Relaxed structures: Na2SVO4F3

One point defect at a time was put into Na2SVO4F3: O vacancy (site 4 of 4); Na vacancy (next to 2 F and 5 O); V vacancy (site 1 of 2). The perfect cell has 44 atoms. Its lattice was held, and the atoms relaxed.

A neutral O vacancy (site 4 of 4) in Na2SVO4F3 (P-1), 44-atom cell, spin-polarized, relaxed in r2SCAN:
43
Lattice="0.3515 3.3603 -6.7079 6.0021 -6.3976 0.0058 -6.7239 -6.4066 0.0403" pbc="T T T"
V 0.348 3.298 -6.702
O -1.078 -7.575 -6.314
O -0.741 -1.113 -6.339
F 1.709 -2.481 -5.989
F -4.69 -2.629 -5.936
O -2.5 -5.736 -5.752
O 3.9 -5.661 -5.669
Na 1.55 -6.818 -5.323
Na 1.928 -0.352 -5.253
S -1.744 -6.863 -5.182
S -1.398 -0.441 -5.176
F -0.609 -3.61 -4.99
F 5.734 -3.652 -4.941
Na 3.298 -3.567 -4.752
Na -3.059 -3.623 -4.744
O -2.303 -1.332 -4.46
O -2.634 -7.732 -4.417
O -0.629 -6.375 -4.294
O -0.272 -0.03 -4.249
F 1.635 -4.971 -3.869
F -4.748 -4.987 -3.796
V 6.152 -4.725 -3.318
V -0.182 -4.65 -3.335
F -2.018 -4.454 -2.835
F 4.326 -4.439 -2.778
O -0.136 -9.415 -2.372
O 0.227 -2.98 -2.446
O 1.915 -8.135 -2.242
O 2.343 -1.823 -2.092
Na 2.716 -5.946 -2.044
Na -3.719 -5.884 -1.876
F -6.129 -5.836 -1.688
F 0.313 -5.724 -1.715
S 1.013 -8.991 -1.482
Na -2.243 -8.949 -1.375
S 1.394 -2.746 -1.404
Na -1.926 -2.665 -1.337
O -4.293 -3.767 -0.965
F -1.982 -6.809 -0.784
F 4.306 -6.871 -0.742
O 0.386 -8.269 -0.332
O 0.673 -1.98 -0.28
V -0.332 -6.354 0.006

A neutral O vacancy (site 4 of 4) in Na2SVO4F3 (P-1), 44-atom cell, spin-polarized, relaxed in PBEsol:
43
Lattice="0.3604 3.3392 -6.7272 6.0228 -6.3828 -0.0137 -6.7643 -6.4078 0.0264" pbc="T T T"
V 0.362 3.263 -6.719
O -0.689 -1.152 -6.36
O -1.065 -7.644 -6.341
F 1.773 -2.476 -6.163
F -4.691 -2.636 -6.046
O -2.529 -5.814 -5.806
O 3.91 -5.725 -5.685
Na 1.586 -6.817 -5.344
S -1.738 -6.913 -5.209
S -1.37 -0.508 -5.172
Na 1.942 -0.4 -5.228
F -0.442 -3.658 -5.003
F 5.887 -3.72 -4.963
Na -3.097 -3.689 -4.828
Na 3.307 -3.615 -4.829
O -2.257 -1.448 -4.483
O -2.602 -7.797 -4.416
O -0.612 -6.375 -4.358
O -0.247 -0.073 -4.256
F -4.771 -5.033 -3.79
F 1.65 -4.967 -3.844
V -0.195 -4.651 -3.375
V 6.175 -4.722 -3.34
F -2.038 -4.43 -2.895
F 4.336 -4.412 -2.82
O -0.174 -9.385 -2.407
O 0.176 -2.975 -2.437
O 1.868 -8.043 -2.306
O 2.307 -1.77 -2.153
Na 2.712 -5.868 -1.959
Na -3.752 -5.837 -1.843
F 0.155 -5.691 -1.78
F -6.288 -5.784 -1.706
Na -2.287 -8.907 -1.452
S 0.983 -8.929 -1.544
Na -1.964 -2.668 -1.357
S 1.373 -2.709 -1.448
O -4.31 -3.703 -0.993
F 4.295 -6.872 -0.674
F -2.055 -6.801 -0.68
O 0.349 -8.209 -0.376
O 0.661 -1.924 -0.303
V -0.34 -6.339 -0.021

A neutral Na vacancy (next to 2 F and 5 O) in Na2SVO4F3 (P-1), 44-atom cell, spin-polarized, relaxed in r2SCAN:
43
Lattice="0.3515 3.3603 -6.7079 6.0021 -6.3976 0.0058 -6.7239 -6.4066 0.0403" pbc="T T T"
O -0.951 -7.586 -6.276
O -0.721 -1.233 -6.306
F -4.601 -2.789 -6.15
F 1.614 -2.575 -5.936
O -2.409 -5.77 -5.703
O 3.997 -5.726 -5.672
Na 2.035 -0.389 -5.319
S -1.699 -6.919 -5.144
S -1.309 -0.476 -5.127
F -0.649 -3.707 -4.956
Na 3.299 -3.686 -4.878
F 5.861 -3.635 -4.938
Na -3.057 -3.492 -4.662
O -2.62 -7.851 -4.504
O -2.114 -1.328 -4.281
O -0.094 0.002 -4.345
O -0.663 -6.479 -4.154
F -4.677 -4.935 -3.79
F 1.595 -4.83 -3.815
V -0.193 -4.759 -3.361
V -6.514 -4.704 -3.328
F 4.371 -4.474 -2.885
F -1.983 -4.465 -2.787
O 0.177 -3 -2.464
O -0.173 -9.405 -2.346
O 1.883 -8.097 -2.179
O 2.178 -1.631 -2.225
Na 2.688 -5.892 -2.1
F -6.189 -5.761 -1.748
Na -3.746 -5.789 -1.739
F 0.237 -5.768 -1.726
S 1.279 -2.553 -1.543
Na -2.39 -9.04 -1.379
S 0.975 -8.973 -1.449
Na -1.991 -2.635 -1.315
O 2.008 -3.697 -1.001
O -4.336 -3.727 -0.92
F -2.024 -6.86 -0.738
F 4.304 -6.792 -0.645
O 0.549 -1.88 -0.404
O 0.289 -8.228 -0.33
V -6.696 -6.38 0.034
V -0.373 -6.415 0.019

A neutral Na vacancy (next to 2 F and 5 O) in Na2SVO4F3 (P-1), 44-atom cell, spin-polarized, relaxed in PBEsol:
43
Lattice="0.3604 3.3392 -6.7272 6.0228 -6.3828 -0.0137 -6.7643 -6.4078 0.0264" pbc="T T T"
O -0.924 -7.604 -6.287
O -0.734 -1.25 -6.326
F -4.612 -2.82 -6.246
F 1.614 -2.579 -5.998
O -2.431 -5.803 -5.739
O 4.009 -5.724 -5.691
Na 2.047 -0.397 -5.345
S -1.705 -6.944 -5.166
S -1.3 -0.492 -5.132
F -0.612 -3.728 -5
F 6.001 -3.658 -4.976
Na 3.277 -3.705 -4.929
Na -3.107 -3.471 -4.673
O -2.618 -7.895 -4.525
O -0.073 -0.009 -4.361
O -2.1 -1.35 -4.271
O -0.681 -6.478 -4.157
F -4.707 -4.971 -3.777
F 1.577 -4.862 -3.83
V -0.209 -4.764 -3.388
V -6.546 -4.714 -3.35
F 4.398 -4.442 -2.947
F -1.993 -4.45 -2.831
O 0.174 -3.009 -2.513
O -0.185 -9.398 -2.391
O 2.166 -1.607 -2.264
O 1.876 -8.069 -2.239
Na 2.715 -5.886 -2.129
F -6.326 -5.749 -1.763
Na -3.765 -5.791 -1.733
F 0.166 -5.753 -1.735
S 1.273 -2.546 -1.582
S 0.971 -8.954 -1.497
Na -2.392 -9.041 -1.406
Na -2.003 -2.647 -1.301
O -4.342 -3.726 -0.952
O 2.016 -3.686 -1.029
F -2.041 -6.868 -0.729
F 4.296 -6.759 -0.606
O 0.292 -8.214 -0.366
O 0.519 -1.878 -0.444
V -6.738 -6.392 0.017
V -0.387 -6.407 0.002

A neutral V vacancy (site 1 of 2) in Na2SVO4F3 (P-1), 44-atom cell, spin-polarized, relaxed in r2SCAN:
{"group": "P-1", "cell": {"a": 7.511, "b": 8.772, "c": 9.287, "alpha": 89.56, "beta": 69.73, "gamma": 72.85}, "sites": [["F", "2i", 0.0905, 0.1291, 0.7167], ["F", "2i", 0.1238, 0.543, 0.3104], ["F", "2i", 0.2462, 0.4643, 0.5366], ["F", "2i", 0.2786, 0.9667, 0.0029], ["F", "2i", 0.4023, 0.6931, 0.4386], ["F", "2i", 0.4563, 0.1777, 0.8881], ["Na", "2i", 0.1575, 0.891, 0.6325], ["Na", "2i", 0.1935, 0.3812, 0.0836], ["Na", "2i", 0.2221, 0.7789, 0.1903], ["Na", "2i", 0.336, 0.203, 0.6931], ["O", "2i", 0.0717, 0.7472, 0.8507], ["O", "2i", 0.0784, 0.279, 0.4211], ["O", "2i", 0.1741, 0.4588, 0.8428], ["O", "2i", 0.1959, 0.9943, 0.3726], ["O", "2i", 0.3017, 0.6066, 0.9781], ["O", "2i", 0.3447, 0.1578, 0.1854], ["O", "2i", 0.4122, 0.5975, 0.7025], ["O", "2i", 0.414, 0.1299, 0.4208], ["S", "2i", 0.231, 0.6043, 0.8509], ["S", "2i", 0.2655, 0.1335, 0.3547], ["V", "1d", 0.5, 0, 0], ["V", "1g", 0, 0.5, 0.5], ["V", "1h", 0.5, 0.5, 0.5]]}

A neutral V vacancy (site 1 of 2) in Na2SVO4F3 (P-1), 44-atom cell, spin-polarized, relaxed in PBEsol:
{"group": "P-1", "cell": {"a": 7.519, "b": 8.776, "c": 9.318, "alpha": 89.89, "beta": 69.96, "gamma": 73.22}, "sites": [["F", "2i", 0.0945, 0.1236, 0.7162], ["F", "2i", 0.1193, 0.5475, 0.3106], ["F", "2i", 0.2468, 0.468, 0.5334], ["F", "2i", 0.2792, 0.9676, 0.0006], ["F", "2i", 0.4069, 0.694, 0.4371], ["F", "2i", 0.4595, 0.1753, 0.8885], ["Na", "2i", 0.1603, 0.8866, 0.6313], ["Na", "2i", 0.194, 0.3825, 0.086], ["Na", "2i", 0.2158, 0.7801, 0.1905], ["Na", "2i", 0.3363, 0.202, 0.693], ["O", "2i", 0.0714, 0.7454, 0.8513], ["O", "2i", 0.0812, 0.2802, 0.4182], ["O", "2i", 0.1751, 0.4559, 0.8434], ["O", "2i", 0.1944, 0.9944, 0.3717], ["O", "2i", 0.3056, 0.6065, 0.9764], ["O", "2i", 0.3465, 0.1561, 0.1832], ["O", "2i", 0.4108, 0.5968, 0.7007], ["O", "2i", 0.4159, 0.1298, 0.4193], ["S", "2i", 0.2316, 0.6028, 0.8506], ["S", "2i", 0.2664, 0.1332, 0.3534], ["V", "1d", 0.5, 0, 0], ["V", "1g", 0, 0.5, 0.5], ["V", "1h", 0.5, 0.5, 0.5]]}
